Relaxed crystal structures

LiTl2As (R3m), relaxed in r2SCAN:
{"group": "R3m", "cell": {"a": 4.36, "c": 19.417}, "sites": [["Li", "3a", 0, 0, 0], ["Tl", "3a", 0, 0, 0.2352], ["Tl", "3a", 0, 0, 0.4325], ["As", "3a", 0, 0, 0.6659]]}

LiZrS2 (R3m), relaxed in r2SCAN:
{"group": "R3m", "cell": {"a": 3.591, "c": 19.684}, "sites": [["Li", "3a", 0, 0, 0], ["Zr", "3a", 0, 0, 0.1696], ["S", "3a", 0, 0, 0.5832], ["S", "3a", 0, 0, 0.7566]]}

PdTl2As (R3m), relaxed in r2SCAN:
{"group": "R3m", "cell": {"a": 4.232, "c": 20.563}, "sites": [["Pd", "3a", 0, 0, 0], ["Tl", "3a", 0, 0, 0.2345], ["Tl", "3a", 0, 0, 0.4364], ["As", "3a", 0, 0, 0.6695]]}

HgZnSe2 (R3m), relaxed in r2SCAN:
{"group": "R3m", "cell": {"a": 4.171, "c": 20.683}, "sites": [["Hg", "3a", 0, 0, 0], ["Zn", "3a", 0, 0, 0.4961], ["Se", "3a", 0, 0, 0.1277], ["Se", "3a", 0, 0, 0.6141]]}

LiPdSn2 (R3m), relaxed in r2SCAN:
{"group": "R3m", "cell": {"a": 4.428, "c": 15.05}, "sites": [["Li", "3a", 0, 0, 0], ["Pd", "3a", 0, 0, 0.1815], ["Sn", "3a", 0, 0, 0.5743], ["Sn", "3a", 0, 0, 0.7792]]}

Ce2OsSi (R3m), relaxed in r2SCAN:
{"group": "R3m", "cell": {"a": 4.308, "c": 15.375}, "sites": [["Ce", "3a", 0, 0, 0], ["Ce", "3a", 0, 0, 0.2223], ["Os", "3a", 0, 0, 0.4347], ["Si", "3a", 0, 0, 0.7826]]}
